Relaxed point defects in NaCuNb2O6 (C2/m)

Each is one defect in a periodic cell, named by the atoms that it adds and removes. Nearby atoms may have rearranged, and its site needn't be the most stable one. Unless it was free, the lattice is the bulk crystal's, which may come from another functional.

One O vacancy (Cu8Na8Nb16O47, charge +2), loosely relaxed in r2SCAN:
79
Lattice="-0.038 -8.5472 -6.7663 0.038 -8.5472 6.7663 -9.4738 0 6.5445" pbc="T T T"
O -1.318 -8.508 -3.771
Nb -0.071 -10.264 -3.417
Nb -0.165 -6.775 -3.13
O -3.724 -7.311 -2.623
O -3.585 -10.079 -2.488
Nb -2.475 -8.652 -1.844
Cu -2.551 -12.856 -1.561
O -0.865 -9.791 -1.647
Cu -7.346 -8.492 -1.632
O -1.247 -6.905 -1.622
Cu -2.504 -4.319 -1.501
Na -4.795 -6.858 -0.156
O -1.558 -12.764 -0.055
Na -4.671 -10.365 -0.074
O -3.108 -8.592 -0.092
O -6.492 -8.551 -0.049
Na -0.003 -2.532 0.045
Na -0.07 -5.902 0.079
O -1.631 -4.204 0.063
O -8.569 -9.79 1.447
O -3.607 -11.513 1.546
Cu -2.21 -8.569 1.464
O -3.833 -5.682 1.514
O -3.6 -14.359 1.585
O -3.764 -2.82 1.599
Nb -2.281 -12.917 1.655
Nb -6.911 -8.762 1.75
Nb -2.477 -4.323 1.72
O -0.818 -14.359 2.171
O -5.718 -10.064 2.276
O -6.071 -7.08 2.302
O -1.194 -5.674 2.46
O -1.181 -2.94 2.604
O -1.094 -11.624 2.662
O -5.889 -12.859 2.802
O -6.027 -4.225 2.854
O -1.213 -8.571 2.983
Nb -4.771 -14.628 3.205
Nb -4.831 -2.573 3.234
Nb -4.772 -6.024 3.3
Nb -4.498 -11.242 3.356
Nb 0.001 -10.302 3.427
O -8.24 -8.269 3.405
Nb 0.012 -6.811 3.364
O -3.41 -12.926 3.719
O -3.554 -4.365 3.712
O -8.36 -14.111 3.98
O -8.226 -11.333 3.964
O -3.464 -9.936 4.132
O -3.641 -7.275 4.069
O -8.42 -5.54 4.098
O -8.289 -2.831 4.14
Nb -7.039 -12.801 4.756
O -5.749 -14.269 4.931
Nb -7.08 -4.236 4.918
O -5.631 -11.419 4.954
Nb -2.272 -8.512 4.999
Cu -7.284 -8.366 4.986
O -5.808 -5.76 4.969
O -1.004 -7.049 5.1
O -5.699 -2.896 5.051
O -0.95 -9.921 5.171
Na -9.435 -14.434 6.458
O -7.776 -12.794 6.475
Na -9.407 -11.07 6.484
O -6.476 -8.594 6.588
O -7.895 -4.252 6.599
Na -4.739 -10.223 6.667
O -3.14 -8.509 6.655
Na -4.795 -6.855 6.697
Cu -6.935 -12.755 8.066
Cu -6.887 -4.289 8.082
O -8.497 -10.021 8.238
Cu -2.226 -8.471 8.217
O -8.517 -7.136 8.163
Nb -7.208 -8.562 8.31
O -5.883 -7.174 9.006
O -5.879 -9.844 9.202
O -8.214 -8.503 10.347

One Cu vacancy (Cu7Na8Nb16O48, charge -1), loosely relaxed in r2SCAN:
79
Lattice="-0.038 -8.5472 -6.7663 0.038 -8.5472 6.7663 -9.4738 0 6.5445" pbc="T T T"
O -1.305 -8.548 -3.805
O -3.61 -9.913 -2.6
O -3.614 -7.198 -2.613
Nb -2.333 -8.548 -1.809
O -1.001 -9.974 -1.651
O -1.008 -7.119 -1.653
Cu -7.325 -8.547 -1.646
Cu -2.543 -12.808 -1.545
Cu -2.542 -4.283 -1.545
Na -4.776 -10.23 -0.093
O -6.417 -8.548 -0.092
O -3.145 -8.546 -0.112
Na -4.78 -6.863 -0.085
O -1.628 -12.824 0.007
O -1.627 -4.269 0.007
O -8.485 -10.011 1.409
Cu -2.216 -8.548 1.431
O -8.492 -7.081 1.407
O -3.767 -14.262 1.537
O -3.75 -11.414 1.543
O -3.744 -5.675 1.544
O -3.77 -2.827 1.535
Nb -7.2 -8.545 1.622
Nb -2.402 -12.862 1.718
Nb -2.402 -4.231 1.716
O -5.894 -9.901 2.392
O -5.895 -7.174 2.376
O -1.146 -14.214 2.489
O -1.159 -11.464 2.512
O -1.154 -5.614 2.521
O -1.149 -2.866 2.482
O -5.978 -12.824 2.848
O -5.978 -4.271 2.849
O -1.224 -8.548 2.953
Nb -9.45 -10.243 3.174
Nb -9.452 -6.85 3.173
Nb -4.748 -14.571 3.271
Nb -4.723 -11.081 3.256
Nb -4.721 -6.012 3.26
Nb -4.748 -2.523 3.268
O -8.304 -8.544 3.522
O -3.489 -12.837 3.694
O -3.49 -4.256 3.694
O -8.316 -14.181 4.047
O -8.313 -11.461 4.038
O -8.313 -5.643 4.047
O -8.319 -2.927 4.037
O -3.549 -9.915 4.141
O -3.551 -7.194 4.128
Nb -7.035 -12.815 4.851
Nb -7.035 -4.279 4.851
O -5.72 -14.254 5.012
O -5.686 -11.423 4.998
Nb -2.283 -8.549 4.952
O -5.683 -5.675 5
O -5.726 -2.841 5.01
O -0.957 -9.977 5.113
O -0.964 -7.117 5.11
Na -9.468 -14.504 6.532
O -7.849 -12.809 6.542
Na -9.471 -11.126 6.535
Na -9.468 -5.968 6.526
O -7.85 -4.284 6.542
Na -9.471 -2.588 6.542
Na -4.753 -10.204 6.631
O -3.097 -8.546 6.639
Na -4.756 -6.889 6.642
O -6.328 -8.546 6.697
Cu -6.929 -12.816 8.091
Cu -6.93 -4.277 8.09
O -8.482 -9.983 8.189
Cu -2.206 -8.548 8.202
O -8.488 -7.112 8.185
Nb -7.134 -8.546 8.294
O -5.893 -9.901 9.192
O -5.897 -7.178 9.183
Nb -9.44 -10.287 9.921
Nb -9.442 -6.808 9.919
O -8.245 -8.546 10.369

One Nb vacancy (Cu8Na8Nb15O48, charge -5), loosely relaxed in r2SCAN:
79
Lattice="-0.038 -8.5472 -6.7663 0.038 -8.5472 6.7663 -9.4738 0 6.5445" pbc="T T T"
O -1.465 -8.663 -3.682
Nb -0.024 -10.021 -3.382
O -3.595 -9.934 -2.577
O -3.751 -7.267 -2.584
Nb -2.214 -8.361 -1.723
Cu -7.282 -8.637 -1.637
Cu -2.628 -12.732 -1.539
O -0.791 -9.741 -1.529
Cu -2.431 -4.431 -1.531
O -1.441 -6.829 -1.23
Na -4.752 -10.342 -0.113
O -6.303 -8.725 -0.117
O -3.217 -8.712 -0.108
Na -4.764 -6.946 -0.106
O -1.739 -12.777 0.003
O -1.508 -4.159 0.015
Na -0.144 -14.47 0.058
Na -0.154 -11.117 0.079
O -8.099 -6.857 0.995
Cu -6.887 -12.728 1.312
O -8.72 -9.761 1.315
Cu -2.233 -8.63 1.409
Nb -7.303 -8.374 1.502
O -3.672 -5.658 1.509
O -3.739 -2.831 1.492
O -3.908 -14.25 1.575
O -3.738 -11.385 1.611
Nb -2.342 -4.123 1.696
Nb -2.315 -13.08 1.817
O -1.146 -14.358 2.19
O -5.769 -7.248 2.338
O -5.91 -9.921 2.367
O -1.15 -11.514 2.531
O -1.163 -5.628 2.541
O -1.091 -2.902 2.548
O -6.034 -4.399 2.808
O -5.993 -12.764 2.889
O -1.238 -8.589 2.944
Nb -4.751 -11.066 3.157
Nb -4.677 -6.009 3.174
Nb -4.794 -14.553 3.368
Nb 0.016 -6.801 3.375
Nb -4.726 -2.518 3.392
O -8.06 -8.663 3.458
O -3.484 -4.217 3.65
O -3.443 -12.946 3.736
O -8.311 -14.181 3.994
O -8.389 -11.442 4.01
O -8.336 -3.01 3.986
O -3.479 -7.19 4.095
O -3.593 -9.936 4.252
O -8.292 -5.862 4.383
Nb -7.154 -4.544 4.727
Nb -7.141 -12.679 4.839
Nb -2.313 -8.576 4.91
O -5.742 -2.839 4.934
O -5.796 -14.212 5.032
O -5.738 -11.393 5.046
Cu -7.214 -8.454 5.036
O -5.543 -5.7 4.969
O -0.934 -9.989 5.106
O -0.922 -7.165 5.108
O -7.964 -12.72 6.526
Na -9.34 -5.923 6.485
O -7.738 -4.224 6.537
Na -9.319 -2.572 6.463
Na -4.71 -10.208 6.638
O -6.39 -8.477 6.647
O -3.039 -8.474 6.652
Na -4.721 -6.846 6.663
Cu -7.041 -12.971 8.074
O -8.487 -9.99 8.198
O -8.518 -7.169 8.193
Cu -2.236 -8.474 8.272
Nb -7.115 -8.571 8.39
O -5.84 -9.916 9.077
O -5.958 -7.165 9.185
Nb -9.448 -10.339 9.925
O -8.195 -8.589 10.358

One interstitial O atom (Cu8Na8Nb16O49, charge -2), loosely relaxed in r2SCAN:
81
Lattice="-0.038 -8.5472 -6.7663 0.038 -8.5472 6.7663 -9.4738 0 6.5445" pbc="T T T"
O -1.241 -8.548 -3.793
O -3.513 -9.941 -2.726
O -3.66 -7.201 -2.51
Nb -2.336 -8.575 -1.844
O -0.95 -9.958 -1.634
O -1.019 -7.113 -1.648
Cu -2.674 -12.828 -1.529
Cu -2.514 -4.269 -1.505
Na -4.742 -10.531 -0.157
O -6.355 -8.731 -0.122
O -3.088 -8.685 -0.125
Na -4.745 -6.979 -0.12
O -1.546 -4.267 0.01
Na -0.092 -14.516 0.068
O -1.802 -12.83 0.051
Na -0.097 -11.131 0.087
Cu -2.185 -17.01 1.444
O -8.525 -9.978 1.436
Cu -2.19 -8.633 1.441
O -8.468 -7.102 1.433
O -3.713 -5.686 1.432
O -3.723 -2.86 1.433
Nb -7.182 -8.545 1.544
O -3.718 -14.296 1.677
O -3.72 -11.337 1.684
Nb -2.432 -4.27 1.658
Nb -2.385 -12.818 1.84
O -5.788 -7.203 2.104
O -1.084 -14.172 2.508
O -1.073 -11.444 2.459
O -5.961 -9.874 2.518
O -1.157 -5.621 2.553
O -1.164 -2.918 2.555
O -5.976 -12.818 2.898
O -5.963 -4.269 2.897
O -1.197 -8.552 2.964
Nb -9.488 -10.296 3.161
Nb -4.75 -6.051 3.188
Nb -4.76 -2.497 3.188
Nb -4.776 -14.561 3.322
Nb -4.788 -11.081 3.321
Nb -9.401 -6.773 3.26
O -8.217 -8.504 3.579
O -3.542 -4.28 3.65
O -3.495 -12.821 3.768
O -3.492 -7.202 4.007
O -8.311 -14.195 4.067
O -8.314 -11.465 4.059
O -8.31 -5.608 4.135
O -8.317 -2.955 4.122
O -3.623 -9.928 4.291
O -5.89 -6.11 4.721
O -5.912 -2.42 4.717
Nb -7.079 -12.825 4.924
Nb -2.299 -8.537 4.913
O -5.737 -14.23 5.088
O -5.751 -11.413 5.09
O -0.972 -9.991 5.106
Cu -7.197 -8.356 5.081
O -0.925 -7.139 5.121
Nb -6.76 -4.27 5.094
Cu -7.191 -0.217 5.068
O -5.359 -4.264 6.326
Na -9.445 -5.946 6.518
O -7.996 -4.272 6.548
Na -9.444 -2.594 6.52
O -7.918 -12.825 6.609
Na -4.695 -10.114 6.637
O -6.296 -8.362 6.639
O -3.031 -8.408 6.638
Na -4.703 -6.56 6.613
Cu -6.868 -4.271 8.058
Cu -6.982 -12.818 8.169
O -8.397 -9.998 8.194
O -8.492 -7.119 8.193
Nb -7.137 -8.536 8.302
O -5.727 -9.85 8.896
O -5.932 -7.188 9.269
Nb -9.454 -6.803 9.923
Nb -9.353 -10.322 10.013
O -8.177 -8.59 10.337

One interstitial Cu atom (Cu9Na8Nb16O48, charge +1), loosely relaxed in r2SCAN:
81
Lattice="-0.038 -8.5472 -6.7663 0.038 -8.5472 6.7663 -9.4738 0 6.5445" pbc="T T T"
O -1.245 -8.444 -3.82
O -3.637 -9.84 -2.704
O -3.566 -7.124 -2.529
O -1.051 -10.054 -1.753
Nb -2.324 -8.509 -1.828
Cu -7.318 -8.49 -1.644
O -0.932 -7.194 -1.585
Cu -2.595 -4.265 -1.598
Cu -2.539 -12.862 -1.476
Na -4.613 -6.742 -0.152
Na -4.857 -10.014 -0.12
O -3.103 -8.568 -0.125
O -6.404 -8.278 -0.097
O -1.469 -12.969 -0.012
Na -0.001 -11.127 -0.035
Na -0.006 -5.964 0.032
O -1.811 -4.393 0.022
Na -0.21 -2.522 0.079
O -3.932 -11.683 1.241
O -8.544 -9.846 1.364
Cu -2.198 -8.52 1.429
Cu -6.921 -4.285 1.375
O -8.432 -6.986 1.539
O -3.896 -2.985 1.536
O -3.624 -14.405 1.563
Nb -7.157 -8.528 1.602
Nb -2.33 -12.836 1.652
O -3.715 -5.832 1.749
Nb -2.448 -4.232 1.77
O -5.859 -9.964 2.113
O -1.253 -11.325 2.292
O -1.185 -2.798 2.31
O -1.098 -14.056 2.685
O -5.939 -7.275 2.704
O -1.127 -5.53 2.68
O -5.981 -12.915 2.772
O -1.215 -8.475 2.956
O -6.009 -4.372 2.96
Nb -9.483 -10.28 3.143
Nb -4.701 -14.575 3.208
Nb -4.73 -11.084 3.174
Nb -9.468 -6.8 3.191
Nb -4.778 -2.521 3.329
Nb 0.001 -10.295 3.36
Nb 0.008 -6.814 3.399
Nb -4.747 -6.01 3.364
O -3.467 -12.724 3.584
O -8.259 -8.62 3.586
O -3.537 -9.821 3.837
O -3.495 -4.18 3.767
O -8.349 -11.565 3.863
O -8.375 -3.043 3.861
O -8.29 -14.296 4.229
O -8.218 -5.769 4.253
O -3.617 -7.129 4.429
Nb -7.027 -12.862 4.775
O -5.762 -11.263 4.792
Nb -2.319 -8.566 4.934
Nb -7.138 -4.256 4.903
O -5.58 -14.109 5.004
O -1.041 -10.109 5.003
O -5.859 -2.685 4.975
Cu -7.276 -8.575 5.114
O -0.93 -7.247 5.176
O -5.54 -5.411 5.306
Na -9.272 -14.572 6.467
O -7.669 -12.703 6.522
O -3.064 -8.817 6.636
O -8.017 -4.125 6.558
Na -4.858 -10.352 6.69
O -6.366 -8.526 6.664
Na -4.614 -7.085 6.656
Cu -4.717 -4.28 6.661
Cu -6.939 -4.233 8.016
O -8.542 -9.902 8.127
Cu -2.153 -8.606 8.186
O -8.426 -7.042 8.291
Nb -7.155 -8.586 8.363
O -5.91 -9.971 9.067
O -5.843 -7.258 9.249
O -8.229 -8.651 10.362

Na in place of one Nb atom (Cu8Na9Nb15O48, charge -4), loosely relaxed in r2SCAN:
80
Lattice="-0.038 -8.5472 -6.7663 0.038 -8.5472 6.7663 -9.4738 0 6.5445" pbc="T T T"
O -1.382 -8.713 -3.723
Na -0.021 -6.898 -3.384
O -3.602 -9.918 -2.633
O -3.619 -7.218 -2.626
Nb -2.218 -8.482 -1.736
Cu -2.603 -12.701 -1.59
O -0.925 -9.972 -1.585
Cu -7.279 -8.605 -1.642
Cu -2.495 -4.335 -1.559
O -1.151 -7.088 -1.353
O -1.694 -12.724 -0.061
Na -4.749 -10.294 -0.123
O -6.296 -8.656 -0.12
O -3.215 -8.649 -0.104
Na -4.759 -6.932 -0.105
Na -0.131 -14.453 0.049
O -1.567 -4.257 -0.017
Na -0.041 -11.144 0.055
O -8.368 -7.095 1.123
Cu -6.908 -12.699 1.365
O -8.576 -9.978 1.369
Cu -2.231 -8.602 1.416
O -3.911 -14.173 1.528
Nb -7.293 -8.485 1.512
O -3.726 -5.7 1.526
O -3.744 -2.846 1.463
O -3.744 -11.304 1.605
Nb -2.366 -12.943 1.71
Nb -2.398 -4.189 1.671
O -1.193 -14.193 2.202
O -5.903 -9.897 2.425
O -5.895 -7.202 2.388
O -1.159 -11.446 2.503
O -1.176 -5.637 2.531
O -1.099 -2.955 2.473
O -6.009 -4.333 2.842
O -5.976 -12.768 2.913
O -1.238 -8.558 2.953
Nb -4.74 -11.062 3.202
Nb -9.491 -10.188 3.164
Nb -4.738 -6.009 3.208
Nb -4.731 -14.553 3.333
Nb -4.737 -2.513 3.34
Nb 0.015 -6.792 3.379
O -8.138 -8.707 3.501
O -3.497 -4.22 3.628
O -3.464 -12.878 3.701
O -8.297 -14.197 4.017
O -8.318 -2.927 4.02
O -8.373 -11.508 4.063
O -3.541 -7.196 4.113
O -3.592 -9.934 4.276
O -8.266 -5.668 4.352
Nb -7.103 -4.408 4.835
Nb -7.078 -12.749 4.868
Nb -2.317 -8.55 4.926
O -5.742 -2.758 4.933
O -5.737 -14.251 5.019
O -5.549 -5.628 5.018
O -5.738 -11.401 5.072
O -0.948 -9.966 5.112
Cu -7.229 -8.557 5.051
O -0.951 -7.128 5.109
Na -9.346 -5.905 6.492
Na -9.433 -2.597 6.499
O -7.907 -12.811 6.559
Na -4.715 -10.19 6.64
O -6.383 -8.479 6.641
O -7.781 -4.178 6.603
O -3.049 -8.478 6.664
Na -4.719 -6.843 6.663
Cu -6.979 -12.888 8.101
O -8.475 -9.963 8.195
O -8.491 -7.128 8.198
Cu -2.212 -8.564 8.259
Nb -7.117 -8.544 8.378
O -5.838 -9.911 9.052
O -5.896 -7.173 9.177
Nb -9.449 -10.303 9.928
O -8.196 -8.558 10.355

Cu in place of one Nb atom (Cu9Na8Nb15O48, charge -4), loosely relaxed in r2SCAN:
80
Lattice="-0.038 -8.5472 -6.7663 0.038 -8.5472 6.7663 -9.4738 0 6.5445" pbc="T T T"
O -1.413 -8.729 -3.74
O -3.601 -9.908 -2.627
O -3.664 -7.218 -2.628
Nb -2.19 -8.406 -1.777
Cu -2.6 -12.728 -1.577
O -0.888 -9.882 -1.569
Cu -7.305 -8.588 -1.624
Cu -2.45 -4.401 -1.586
O -1.173 -6.956 -1.461
Na -4.763 -10.239 -0.102
O -6.336 -8.596 -0.096
O -3.177 -8.609 -0.133
Na -4.753 -6.917 -0.115
O -1.717 -12.767 -0.034
O -1.543 -4.276 -0.025
Na -0.163 -14.498 0.056
Na -0.088 -11.151 0.054
O -8.346 -6.965 1.227
Cu -6.916 -12.728 1.356
O -8.616 -9.884 1.353
Cu -2.208 -8.597 1.396
O -3.988 -14.17 1.522
O -3.7 -5.697 1.517
O -3.712 -2.847 1.473
O -3.737 -11.335 1.609
Nb -7.319 -8.409 1.554
Nb -2.438 -12.98 1.717
Nb -2.338 -4.178 1.677
O -1.303 -14.341 2.204
O -5.902 -9.911 2.376
O -5.857 -7.213 2.414
O -1.046 -2.96 2.448
O -1.144 -11.539 2.515
O -1.176 -5.664 2.545
O -5.991 -4.359 2.837
O -6.009 -12.767 2.917
O -1.237 -8.608 2.946
Cu -9.465 -6.078 3.149
Nb -4.774 -11.069 3.205
Nb -9.49 -10.116 3.164
Nb -4.684 -6.006 3.184
Nb -4.702 -2.518 3.333
Nb -4.795 -14.557 3.357
Nb 0.018 -6.831 3.377
O -8.102 -8.724 3.521
O -3.463 -4.214 3.624
O -3.487 -12.901 3.707
O -8.296 -14.217 3.993
O -8.32 -3.01 4.014
O -8.425 -11.511 4.08
O -3.501 -7.211 4.086
O -3.619 -9.954 4.28
O -8.146 -5.797 4.347
Nb -7.02 -4.432 4.847
Nb -7.139 -12.734 4.867
Nb -2.314 -8.585 4.903
O -5.733 -2.785 4.935
O -5.772 -14.24 5.032
O -5.466 -5.613 5.035
O -5.774 -11.394 5.061
O -0.958 -10.019 5.101
Cu -7.217 -8.544 5.074
O -0.929 -7.179 5.109
Na -9.321 -5.944 6.481
Na -9.407 -2.602 6.511
O -7.94 -12.826 6.566
Na -4.704 -10.215 6.638
O -3.044 -8.481 6.641
O -7.772 -4.209 6.585
O -6.367 -8.484 6.66
Na -4.71 -6.88 6.661
Cu -7.036 -12.955 8.133
O -8.474 -10.012 8.202
Cu -2.217 -8.548 8.238
O -8.507 -7.178 8.191
Nb -7.123 -8.587 8.388
O -5.826 -9.943 9.044
O -5.941 -7.202 9.214
Nb -9.447 -10.372 9.934
O -8.201 -8.608 10.359

Nb in place of one Na atom (Cu8Na7Nb17O48, charge +4), loosely relaxed in r2SCAN:
80
Lattice="-0.038 -8.5472 -6.7663 0.038 -8.5472 6.7663 -9.4738 0 6.5445" pbc="T T T"
O -1.234 -8.559 -3.904
O -3.594 -9.935 -2.56
O -3.635 -7.193 -2.588
Nb -2.281 -8.58 -1.944
O -1.031 -6.92 -1.887
O -0.804 -9.855 -1.746
Cu -7.191 -8.606 -1.671
Cu -2.51 -12.875 -1.566
Cu -2.502 -4.301 -1.571
Na -4.585 -10.243 -0.269
O -6.137 -8.551 -0.206
O -2.783 -8.513 -0.155
Na -4.546 -6.821 -0.211
O -1.457 -12.965 -0.078
Nb -0.044 -14.495 -0.027
Na -0.078 -10.979 0.038
Na -0.02 -6.04 0
O -1.66 -4.358 0.035
Na -0.027 -2.606 0.009
O -8.486 -7.11 0.917
O -8.397 -9.94 1.356
Nb -7.04 -8.543 1.411
O -3.765 -11.421 1.455
Cu -2.124 -8.379 1.514
O -3.706 -14.264 1.569
O -3.65 -5.772 1.592
O -3.741 -2.854 1.555
Nb -2.449 -12.777 1.707
Nb -2.412 -4.259 1.732
O -0.919 -14.316 1.913
O -5.861 -9.899 2.315
O -5.944 -7.141 2.306
O -1.095 -2.85 2.412
O -1.171 -11.514 2.505
O -1.158 -5.488 2.828
O -5.93 -4.272 2.778
O -6.031 -12.82 2.872
Nb -9.404 -10.292 3.052
Nb -9.466 -6.817 3.086
Nb -4.801 -11.136 3.203
O -1.288 -8.353 3.152
Nb -4.743 -6.003 3.238
Nb -4.732 -14.588 3.263
Nb -4.752 -2.537 3.257
O -8.206 -8.383 3.379
Nb -0.025 -10.276 3.487
Nb -0.019 -6.805 3.455
O -3.424 -12.813 3.632
O -8.305 -5.525 3.73
O -3.547 -4.25 3.729
O -8.295 -11.581 3.924
O -8.363 -2.901 4.037
O -3.65 -9.947 4.154
O -3.562 -7.135 4.227
O -8.56 -14.325 4.646
Nb -7.06 -4.297 4.819
Nb -7.033 -12.78 4.903
O -5.797 -5.751 4.947
O -5.772 -2.846 4.95
O -5.754 -14.207 4.991
O -5.771 -11.367 5.015
Nb -2.517 -8.626 4.998
Cu -7.338 -8.376 5.002
O -1.071 -9.977 5.125
O -0.999 -7.127 5.611
O -7.862 -4.361 6.498
O -8.063 -12.916 6.614
O -3.27 -8.598 6.689
O -6.641 -8.471 6.663
Na -4.833 -6.827 6.691
Na -4.887 -10.245 6.757
Cu -6.984 -12.857 8.084
Cu -6.976 -4.316 8.084
O -8.674 -9.8 8.243
Cu -2.281 -8.596 8.196
Nb -7.193 -8.557 8.434
O -8.455 -6.909 8.428
O -5.899 -9.918 9.077
O -5.874 -7.174 9.159
O -8.25 -8.569 10.436

Nb in place of one Cu atom (Cu7Na8Nb17O48, charge +4), loosely relaxed in r2SCAN:
80
Lattice="-0.038 -8.5472 -6.7663 0.038 -8.5472 6.7663 -9.4738 0 6.5445" pbc="T T T"
O -1.243 -8.592 -3.832
Nb -0.257 -10.259 -3.395
Nb -0.077 -6.729 -3.325
O -3.666 -7.191 -2.705
O -3.638 -9.893 -2.628
Nb -2.451 -8.514 -1.768
O -1.105 -7.053 -1.705
O -1.112 -9.928 -1.606
Cu -2.46 -4.306 -1.49
Na -4.687 -10.308 -0.227
O -6.464 -8.725 -0.07
O -3.221 -8.501 -0.088
Na -4.892 -6.873 -0.08
O -1.733 -12.793 -0.016
Na -0.136 -11.152 0.041
O -1.444 -4.252 -0.005
Na -0.072 -14.541 0.07
Cu -6.919 -12.708 1.378
Cu -2.251 -8.514 1.442
O -3.758 -5.695 1.438
O -8.589 -7.252 1.487
O -3.625 -2.809 1.521
O -3.839 -14.094 1.566
O -3.798 -11.246 1.635
Nb -7.167 -8.496 1.621
Nb -2.431 -4.338 1.582
Nb -2.396 -12.768 1.704
O -8.381 -10.08 1.735
O -5.903 -7.13 2.242
O -1.186 -5.701 2.432
O -1.175 -14.149 2.451
O -1.192 -11.406 2.494
O -1.137 -3.072 2.63
O -5.946 -4.255 2.796
O -1.202 -8.52 2.942
O -5.989 -12.706 2.951
O -5.98 -9.647 3.052
Nb -4.818 -14.595 3.191
Nb 0.003 -6.831 3.248
Nb -4.705 -6.002 3.237
Nb -4.702 -2.548 3.192
Nb -4.518 -11.172 3.39
Nb 0.017 -10.282 3.441
O -3.5 -4.311 3.626
O -3.486 -12.81 3.8
O -8.422 -13.999 3.911
O -8.242 -8.445 3.867
O -3.545 -7.249 4.035
O -8.347 -5.602 4.025
O -8.314 -2.936 3.996
O -3.496 -9.966 4.344
O -8.283 -11.057 4.456
Nb -6.989 -9.612 4.717
Nb -7.127 -12.964 4.835
Nb -6.996 -4.254 4.806
O -5.717 -5.75 4.914
O -5.694 -2.827 4.918
O -5.776 -14.285 4.982
Nb -2.231 -8.441 4.983
O -5.836 -11.25 5.116
O -0.909 -9.922 5.13
O -0.869 -7.088 5.077
Cu -7.248 -0.123 5.08
Cu -2.533 -4.294 5.162
O -6.542 -8.757 6.396
O -7.869 -12.928 6.539
Na -9.352 -5.956 6.457
O -7.687 -4.235 6.533
O -3.086 -8.361 6.648
Na -9.342 -2.543 6.595
Na -4.516 -10.192 6.715
Na -4.772 -6.761 6.677
Cu -6.948 -12.826 8.076
O -8.509 -9.994 8.147
O -8.425 -7.141 8.14
Cu -2.142 -8.491 8.171
Nb -7.185 -8.657 8.317
O -5.807 -9.914 8.975
O -5.876 -7.194 8.99
O -8.131 -8.583 10.269
